Relaxed structures: Pbca HfO2(010) on Cmcm Ta3N5(110)

2 cells of HfO2(010) on 1 of Ta3N5(110), with [001] along [1-10]; the film is strained by +5.0% and +2.0% in the plane and −3.0% along its normal. The learned potential PET-MAD placed the film on the substrate, for up to three pairs of terminations. DFT then relaxed up to 6 Å on each side of the interface, with the rest of the substrate held and the rest of the film rigid, and the same atoms of each slab alone.

The strained slab of Pbca HfO2(010) alone (32 Hf and 64 O atoms), relaxed in r2SCAN+rVV10:
96
Lattice="5.4743 0 0 0 10.272 0 0 0 32" pbc="T T F"
O 0.712 0.895 6.691
O 1.604 3.462 6.692
O 0.712 6.03 6.691
O 1.604 8.598 6.691
Hf 0.191 2.535 7.683
Hf 2.124 5.103 7.683
Hf 0.191 7.671 7.683
Hf 2.124 10.239 7.683
O 3.747 1.259 8.431
O 4.043 3.826 8.432
O 3.747 6.395 8.431
O 4.043 8.962 8.432
O 1.179 1.352 9.088
O 1.136 3.92 9.088
O 1.179 6.488 9.088
O 1.136 9.056 9.088
Hf 4.995 0.036 9.841
Hf 2.794 2.604 9.841
Hf 4.995 5.172 9.841
Hf 2.794 7.741 9.841
O 4.565 1.975 10.761
O 3.224 4.543 10.761
O 4.565 7.111 10.761
O 3.224 9.679 10.761
O 1.86 2.002 11.577
O 0.455 4.57 11.577
O 1.86 7.138 11.577
O 0.455 9.706 11.577
Hf 2.308 0.05 12.484
Hf 0.006 2.614 12.484
Hf 2.308 5.186 12.484
Hf 0.006 7.75 12.484
O 3.978 1.292 13.341
O 3.811 3.858 13.341
O 3.978 6.428 13.341
O 3.811 8.994 13.341
O 1.074 1.306 13.824
O 1.24 3.876 13.826
O 1.074 6.442 13.824
O 1.24 9.011 13.826
Hf 2.745 2.55 14.682
Hf 5.047 5.118 14.683
Hf 2.745 7.686 14.682
Hf 5.047 10.254 14.683
O 3.205 0.605 15.596
O 4.579 3.173 15.597
O 3.205 5.741 15.596
O 4.579 8.309 15.597
O 0.468 0.605 16.405
O 1.842 3.173 16.403
O 0.468 5.741 16.405
O 1.842 8.309 16.403
Hf 0.009 2.548 17.318
Hf 2.309 5.119 17.319
Hf 0.009 7.684 17.318
Hf 2.309 10.255 17.319
O 3.812 1.304 18.175
O 3.98 3.873 18.174
O 3.812 6.44 18.175
O 3.98 9.009 18.174
O 1.241 1.293 18.659
O 1.075 3.86 18.659
O 1.241 6.429 18.659
O 1.075 8.996 18.659
Hf 5.046 0.048 19.516
Hf 2.745 2.616 19.516
Hf 5.046 5.184 19.516
Hf 2.745 7.752 19.516
O 4.596 1.998 20.427
O 3.196 4.566 20.426
O 4.596 7.134 20.427
O 3.196 9.702 20.426
O 1.827 1.972 21.245
O 0.489 4.54 21.247
O 1.827 7.108 21.245
O 0.489 9.676 21.247
Hf 2.257 0.033 22.162
Hf 0.061 2.6 22.161
Hf 2.257 5.169 22.162
Hf 0.061 7.737 22.161
O 3.912 1.345 22.918
O 3.881 3.916 22.918
O 3.912 6.481 22.918
O 3.881 9.052 22.918
O 1.013 1.258 23.584
O 1.306 3.826 23.585
O 1.013 6.394 23.584
O 1.306 8.962 23.585
Hf 2.928 2.527 24.317
Hf 4.865 5.094 24.318
Hf 2.928 7.663 24.317
Hf 4.865 10.23 24.318
O 3.481 0.912 25.337
O 4.312 3.48 25.336
O 3.481 6.048 25.337
O 4.312 8.616 25.336
